Relaxed structures from a DFT study of CH3CH2CH2CH2 adsorbed on Si-terminated C49-TiSi2(021) (axes a < c < b)

They can include metastable forms and reference structures, such as a clean host or a free molecule. Learned potentials proposed many of the starting structures, and made any amorphous part.

A slab (C4H9Si60Ti30), relaxed in rev-vdW-DF2 with the first 50 atoms held:
103
Lattice="11.7086 0 0 -1.6479 11.592 0 0 0 27.5" pbc="T T F"
Si 1.822 2.099 6
Si 10.859 4.418 6
Si 8.188 6.736 6
Si 5.517 9.055 6
Si 2.845 11.373 6
Si 8.806 2.053 6.371
Si 6.135 4.371 6.371
Si 3.464 6.689 6.371
Si 0.793 9.008 6.371
Si 9.83 11.326 6.371
Ti 7.108 0.096 7.026
Ti 4.437 2.414 7.026
Ti 1.766 4.732 7.026
Ti -0.906 7.051 7.026
Ti 8.132 9.369 7.026
Ti 11.299 2.226 7.299
Ti 8.627 4.544 7.299
Ti 5.956 6.863 7.299
Ti 3.285 9.181 7.299
Ti 0.614 11.499 7.299
Si 9.6 0.269 7.954
Si 6.929 2.587 7.954
Si 4.258 4.906 7.954
Si 1.586 7.224 7.954
Si -1.085 9.543 7.954
Si 4.876 0.222 8.325
Si 2.205 2.541 8.325
Si -0.466 4.859 8.325
Si 8.571 7.177 8.325
Si 5.9 9.496 8.325
Si 0.732 0.844 9.162
Si 9.77 3.162 9.162
Si 7.098 5.481 9.162
Si 4.427 7.799 9.162
Si 1.756 10.117 9.162
Si 7.717 0.797 9.533
Si 5.045 3.115 9.533
Si 2.374 5.434 9.533
Si -0.297 7.752 9.533
Si 8.74 10.07 9.533
Ti 3.347 1.158 10.188
Ti 0.676 3.477 10.188
Ti 9.713 5.795 10.188
Ti 7.042 8.114 10.188
Ti 4.371 10.432 10.188
Ti 10.209 0.97 10.46
Ti 7.538 3.289 10.46
Ti 4.866 5.607 10.46
Ti 2.195 7.926 10.46
Ti -0.476 10.244 10.46
Si 5.851 1.336 11.129
Si 3.178 3.662 11.134
Si 0.498 5.981 11.13
Si 9.537 8.29 11.134
Si 6.868 10.608 11.131
Si 1.115 1.285 11.484
Si 10.177 3.638 11.509
Si 7.509 5.957 11.513
Si 4.842 8.273 11.512
Si 2.167 10.587 11.508
Si 8.706 1.942 12.321
Si 6.038 4.26 12.324
Si 3.368 6.579 12.323
Si 0.696 8.892 12.322
Si 9.724 11.204 12.329
Si 3.948 1.817 12.818
Si 1.243 4.16 12.815
Si 10.283 6.458 12.811
Si 7.617 8.776 12.804
Si 4.955 11.086 12.799
Ti 11.234 2.167 13.323
Ti 8.573 4.486 13.333
Ti 5.905 6.804 13.34
Ti 3.235 9.121 13.327
Ti 0.568 11.431 13.328
Ti 6.462 2.038 13.608
Ti 3.79 4.372 13.612
Ti 1.112 6.684 13.611
Ti 10.15 9 13.613
Ti 7.479 11.316 13.61
Si 2.044 2.352 14.25
Si 4.811 0.09 14.351
Si -0.573 4.768 14.368
Si 8.48 7.084 14.367
Si 5.82 9.393 14.366
Si 8.891 2.141 14.636
Si 6.231 4.455 14.637
Si 3.536 6.807 14.635
Si 0.869 9.105 14.638
Si 9.908 11.425 14.644
H 3.391 4.103 15.655
C 2.689 3.231 15.839
H 1.801 3.742 16.256
H 4.276 1.887 16.456
H 2.102 0.627 16.626
C 3.373 2.35 16.893
C 2.468 1.258 17.457
H 3.729 2.997 17.716
H 1.57 1.717 17.909
H 2.406 11.47 18.014
C 3.187 0.377 18.475
H 0.874 11.19 18.873
H 3.557 0.971 19.325

A slab (C4H9Si60Ti30), relaxed in rev-vdW-DF2 with the first 50 atoms held:
103
Lattice="11.7086 0 0 -1.6479 11.592 0 0 0 27.5" pbc="T T F"
Si 1.822 2.099 6
Si 10.859 4.418 6
Si 8.188 6.736 6
Si 5.517 9.055 6
Si 2.845 11.373 6
Si 8.806 2.053 6.371
Si 6.135 4.371 6.371
Si 3.464 6.689 6.371
Si 0.793 9.008 6.371
Si 9.83 11.326 6.371
Ti 7.108 0.096 7.026
Ti 4.437 2.414 7.026
Ti 1.766 4.732 7.026
Ti -0.906 7.051 7.026
Ti 8.132 9.369 7.026
Ti 11.299 2.226 7.299
Ti 8.627 4.544 7.299
Ti 5.956 6.863 7.299
Ti 3.285 9.181 7.299
Ti 0.614 11.499 7.299
Si 9.6 0.269 7.954
Si 6.929 2.587 7.954
Si 4.258 4.906 7.954
Si 1.586 7.224 7.954
Si -1.085 9.543 7.954
Si 4.876 0.222 8.325
Si 2.205 2.541 8.325
Si -0.466 4.859 8.325
Si 8.571 7.177 8.325
Si 5.9 9.496 8.325
Si 0.732 0.844 9.162
Si 9.77 3.162 9.162
Si 7.098 5.481 9.162
Si 4.427 7.799 9.162
Si 1.756 10.117 9.162
Si 7.717 0.797 9.533
Si 5.045 3.115 9.533
Si 2.374 5.434 9.533
Si -0.297 7.752 9.533
Si 8.74 10.07 9.533
Ti 3.347 1.158 10.188
Ti 0.676 3.477 10.188
Ti 9.713 5.795 10.188
Ti 7.042 8.114 10.188
Ti 4.371 10.432 10.188
Ti 10.209 0.97 10.46
Ti 7.538 3.289 10.46
Ti 4.866 5.607 10.46
Ti 2.195 7.926 10.46
Ti -0.476 10.244 10.46
Si 5.852 1.335 11.13
Si 3.178 3.662 11.133
Si 0.499 5.981 11.129
Si 9.536 8.292 11.132
Si 6.865 10.609 11.134
Si 1.114 1.284 11.484
Si 10.177 3.635 11.508
Si 7.509 5.958 11.512
Si 4.841 8.273 11.513
Si 2.169 10.588 11.509
Si 8.705 1.94 12.321
Si 6.039 4.26 12.323
Si 3.367 6.577 12.324
Si 0.697 8.892 12.322
Si 9.723 11.203 12.327
Si 3.944 1.816 12.813
Si 1.242 4.164 12.817
Si 10.28 6.464 12.802
Si 7.616 8.776 12.804
Si 4.946 11.089 12.812
Ti 11.236 2.169 13.329
Ti 8.575 4.486 13.328
Ti 5.905 6.803 13.34
Ti 3.234 9.119 13.333
Ti 0.564 11.427 13.323
Ti 6.46 2.042 13.611
Ti 3.793 4.369 13.61
Ti 1.109 6.684 13.61
Ti 10.15 8.997 13.61
Ti 7.48 11.316 13.612
Si 2.041 2.354 14.245
Si 4.799 0.104 14.369
Si -0.583 4.777 14.357
Si 8.48 7.084 14.366
Si 5.82 9.392 14.367
Si 8.889 2.141 14.636
Si 6.24 4.458 14.635
Si 3.535 6.797 14.637
Si 0.868 9.105 14.637
Si 9.915 11.414 14.642
H 3.522 3.992 15.654
C 2.833 3.108 15.831
H 3.533 2.333 16.189
H 0.201 2.246 16.609
H 1.304 4.442 16.594
C 1.877 3.567 16.945
H 2.119 0.692 17.099
C 0.906 2.487 17.427
H 2.49 3.916 17.797
C 1.581 1.206 17.912
H 0.29 2.914 18.236
H 0.841 0.496 18.309
H 2.309 1.417 18.712

A slab (C4H9Si60Ti30), relaxed in rev-vdW-DF2 with the first 50 atoms held:
103
Lattice="11.7086 0 0 -1.6479 11.592 0 0 0 27.5" pbc="T T F"
Si 1.822 2.099 6
Si 10.859 4.418 6
Si 8.188 6.736 6
Si 5.517 9.055 6
Si 2.845 11.373 6
Si 8.806 2.053 6.371
Si 6.135 4.371 6.371
Si 3.464 6.689 6.371
Si 0.793 9.008 6.371
Si 9.83 11.326 6.371
Ti 7.108 0.096 7.026
Ti 4.437 2.414 7.026
Ti 1.766 4.732 7.026
Ti -0.906 7.051 7.026
Ti 8.132 9.369 7.026
Ti 11.299 2.226 7.299
Ti 8.627 4.544 7.299
Ti 5.956 6.863 7.299
Ti 3.285 9.181 7.299
Ti 0.614 11.499 7.299
Si 9.6 0.269 7.954
Si 6.929 2.587 7.954
Si 4.258 4.906 7.954
Si 1.586 7.224 7.954
Si -1.085 9.543 7.954
Si 4.876 0.222 8.325
Si 2.205 2.541 8.325
Si -0.466 4.859 8.325
Si 8.571 7.177 8.325
Si 5.9 9.496 8.325
Si 0.732 0.844 9.162
Si 9.77 3.162 9.162
Si 7.098 5.481 9.162
Si 4.427 7.799 9.162
Si 1.756 10.117 9.162
Si 7.717 0.797 9.533
Si 5.045 3.115 9.533
Si 2.374 5.434 9.533
Si -0.297 7.752 9.533
Si 8.74 10.07 9.533
Ti 3.347 1.158 10.188
Ti 0.676 3.477 10.188
Ti 9.713 5.795 10.188
Ti 7.042 8.114 10.188
Ti 4.371 10.432 10.188
Ti 10.209 0.97 10.46
Ti 7.538 3.289 10.46
Ti 4.866 5.607 10.46
Ti 2.195 7.926 10.46
Ti -0.476 10.244 10.46
Si 5.849 1.344 11.133
Si 3.17 3.663 11.129
Si 0.499 5.973 11.132
Si 9.537 8.29 11.134
Si 6.875 10.608 11.13
Si 1.14 1.317 11.508
Si 10.181 3.64 11.512
Si 7.513 5.955 11.513
Si 4.841 8.269 11.509
Si 2.138 10.558 11.484
Si 8.711 1.942 12.323
Si 6.039 4.259 12.324
Si 3.369 6.574 12.322
Si 0.686 8.885 12.328
Si 9.729 11.214 12.322
Si 3.914 1.846 12.817
Si 1.243 4.145 12.802
Si 10.288 6.457 12.804
Si 7.618 8.771 12.811
Si 4.968 11.09 12.813
Ti 11.247 2.168 13.328
Ti 8.577 4.485 13.34
Ti 5.906 6.801 13.333
Ti 3.236 9.109 13.323
Ti 0.552 11.443 13.329
Ti 6.465 2.051 13.61
Ti 3.781 4.366 13.61
Ti 1.114 6.678 13.61
Ti 10.152 8.997 13.612
Ti 7.484 11.315 13.611
Si 4.713 0.035 14.247
Si 2.091 2.457 14.358
Si -0.556 4.765 14.366
Si 8.492 7.074 14.367
Si 5.824 9.377 14.368
Si 8.912 2.14 14.635
Si 6.207 4.48 14.637
Si 3.54 6.787 14.637
Si 0.878 9.097 14.642
Si 9.914 11.415 14.636
H 6.181 1.692 15.648
C 5.514 0.792 15.827
H 6.232 0.028 16.172
H 3.959 2.083 16.611
H 1.279 11.444 16.654
C 4.564 1.228 16.956
H 3.246 9.948 17.111
C 3.638 0.119 17.458
H 5.182 1.599 17.795
C 2.716 10.454 17.934
H 3.024 0.528 18.277
H 2.008 9.726 18.358
H 3.459 10.693 18.711

A slab (C4H9Si60Ti30), relaxed in rev-vdW-DF2 with the first 50 atoms held:
103
Lattice="11.7086 0 0 -1.6479 11.592 0 0 0 27.5" pbc="T T F"
Si 1.822 2.099 6
Si 10.859 4.418 6
Si 8.188 6.736 6
Si 5.517 9.055 6
Si 2.845 11.373 6
Si 8.806 2.053 6.371
Si 6.135 4.371 6.371
Si 3.464 6.689 6.371
Si 0.793 9.008 6.371
Si 9.83 11.326 6.371
Ti 7.108 0.096 7.026
Ti 4.437 2.414 7.026
Ti 1.766 4.732 7.026
Ti -0.906 7.051 7.026
Ti 8.132 9.369 7.026
Ti 11.299 2.226 7.299
Ti 8.627 4.544 7.299
Ti 5.956 6.863 7.299
Ti 3.285 9.181 7.299
Ti 0.614 11.499 7.299
Si 9.6 0.269 7.954
Si 6.929 2.587 7.954
Si 4.258 4.906 7.954
Si 1.586 7.224 7.954
Si -1.085 9.543 7.954
Si 4.876 0.222 8.325
Si 2.205 2.541 8.325
Si -0.466 4.859 8.325
Si 8.571 7.177 8.325
Si 5.9 9.496 8.325
Si 0.732 0.844 9.162
Si 9.77 3.162 9.162
Si 7.098 5.481 9.162
Si 4.427 7.799 9.162
Si 1.756 10.117 9.162
Si 7.717 0.797 9.533
Si 5.045 3.115 9.533
Si 2.374 5.434 9.533
Si -0.297 7.752 9.533
Si 8.74 10.07 9.533
Ti 3.347 1.158 10.188
Ti 0.676 3.477 10.188
Ti 9.713 5.795 10.188
Ti 7.042 8.114 10.188
Ti 4.371 10.432 10.188
Ti 10.209 0.97 10.46
Ti 7.538 3.289 10.46
Ti 4.866 5.607 10.46
Ti 2.195 7.926 10.46
Ti -0.476 10.244 10.46
Si 5.841 1.344 11.13
Si 3.171 3.653 11.134
Si 0.502 5.971 11.131
Si 9.546 8.291 11.129
Si 6.873 10.617 11.134
Si 1.143 1.32 11.513
Si 10.185 3.636 11.512
Si 7.509 5.95 11.508
Si 4.81 8.24 11.484
Si 2.163 10.593 11.509
Si 8.71 1.941 12.323
Si 6.039 4.255 12.322
Si 3.358 6.567 12.328
Si 0.692 8.897 12.321
Si 9.732 11.214 12.324
Si 3.916 1.821 12.811
Si 1.251 4.139 12.804
Si 10.298 6.449 12.798
Si 7.642 8.772 12.818
Si 4.938 11.115 12.815
Ti 11.248 2.167 13.34
Ti 8.578 4.484 13.327
Ti 5.91 6.793 13.327
Ti 3.22 9.122 13.323
Ti 0.559 11.441 13.333
Ti 6.455 2.047 13.611
Ti 3.784 4.363 13.613
Ti 1.113 6.679 13.61
Ti 10.157 8.993 13.608
Ti 7.485 11.327 13.612
Si 5.738 9.306 14.248
Si 8.507 7.044 14.35
Si 4.769 0.131 14.368
Si 2.114 2.448 14.367
Si -0.546 4.756 14.366
Si 8.879 2.169 14.635
Si 6.212 4.468 14.637
Si 3.541 6.788 14.643
Si 0.877 9.096 14.636
Si 9.926 11.41 14.637
H 7.097 11.043 15.66
C 6.385 10.18 15.841
H 5.501 10.696 16.257
H 7.964 8.826 16.457
H 5.775 7.579 16.598
C 7.06 9.287 16.892
C 6.148 8.192 17.44
H 7.411 9.925 17.723
H 5.255 8.649 17.902
H 7.723 6.788 17.966
C 6.862 7.286 18.439
H 6.19 6.505 18.823
H 7.24 7.859 19.299

A slab (C4H9Si60Ti30), relaxed in rev-vdW-DF2 with the first 50 atoms held:
103
Lattice="11.7086 0 0 -1.6479 11.592 0 0 0 27.5" pbc="T T F"
Si 1.822 2.099 6
Si 10.859 4.418 6
Si 8.188 6.736 6
Si 5.517 9.055 6
Si 2.845 11.373 6
Si 8.806 2.053 6.371
Si 6.135 4.371 6.371
Si 3.464 6.689 6.371
Si 0.793 9.008 6.371
Si 9.83 11.326 6.371
Ti 7.108 0.096 7.026
Ti 4.437 2.414 7.026
Ti 1.766 4.732 7.026
Ti -0.906 7.051 7.026
Ti 8.132 9.369 7.026
Ti 11.299 2.226 7.299
Ti 8.627 4.544 7.299
Ti 5.956 6.863 7.299
Ti 3.285 9.181 7.299
Ti 0.614 11.499 7.299
Si 9.6 0.269 7.954
Si 6.929 2.587 7.954
Si 4.258 4.906 7.954
Si 1.586 7.224 7.954
Si -1.085 9.543 7.954
Si 4.876 0.222 8.325
Si 2.205 2.541 8.325
Si -0.466 4.859 8.325
Si 8.571 7.177 8.325
Si 5.9 9.496 8.325
Si 0.732 0.844 9.162
Si 9.77 3.162 9.162
Si 7.098 5.481 9.162
Si 4.427 7.799 9.162
Si 1.756 10.117 9.162
Si 7.717 0.797 9.533
Si 5.045 3.115 9.533
Si 2.374 5.434 9.533
Si -0.297 7.752 9.533
Si 8.74 10.07 9.533
Ti 3.347 1.158 10.188
Ti 0.676 3.477 10.188
Ti 9.713 5.795 10.188
Ti 7.042 8.114 10.188
Ti 4.371 10.432 10.188
Ti 10.209 0.97 10.46
Ti 7.538 3.289 10.46
Ti 4.866 5.607 10.46
Ti 2.195 7.926 10.46
Ti -0.476 10.244 10.46
Si 5.843 1.341 11.133
Si 3.173 3.653 11.134
Si 0.502 5.972 11.13
Si 9.542 8.293 11.132
Si 6.872 10.614 11.134
Si 1.15 1.326 11.513
Si 10.188 3.644 11.514
Si 7.512 5.952 11.511
Si 4.812 8.241 11.485
Si 2.164 10.595 11.508
Si 8.714 1.954 12.318
Si 6.041 4.252 12.321
Si 3.357 6.566 12.325
Si 0.689 8.899 12.322
Si 9.746 11.22 12.318
Si 3.921 1.821 12.813
Si 1.255 4.144 12.803
Si 10.297 6.457 12.797
Si 4.947 11.104 12.838
Si 7.628 8.776 12.851
Ti 11.255 2.176 13.336
Ti 8.578 4.489 13.338
Ti 5.904 6.783 13.32
Ti 3.213 9.119 13.312
Ti 0.564 11.442 13.333
Ti 6.46 2.036 13.614
Ti 3.787 4.364 13.613
Ti 1.113 6.683 13.607
Ti 10.149 9 13.613
Ti 7.51 11.35 13.557
Si 5.715 9.291 14.277
Si 4.768 0.124 14.368
Si 2.115 2.452 14.365
Si -0.543 4.762 14.362
Si 8.522 7.049 14.361
Si 8.887 2.151 14.634
Si 6.213 4.453 14.636
Si 3.542 6.796 14.636
Si 0.874 9.099 14.637
Si 9.918 11.421 14.633
C 6.096 9.842 16.084
H 7.191 9.862 16.242
H 5.73 10.88 16.173
H 6.17 7.11 16.293
H 4.357 8.816 16.893
C 5.427 8.947 17.143
C 6.09 7.582 17.293
H 7.133 7.717 17.633
H 4.319 6.447 17.854
H 5.448 9.474 18.115
C 5.338 6.64 18.227
H 5.85 5.671 18.315
H 5.247 7.067 19.238
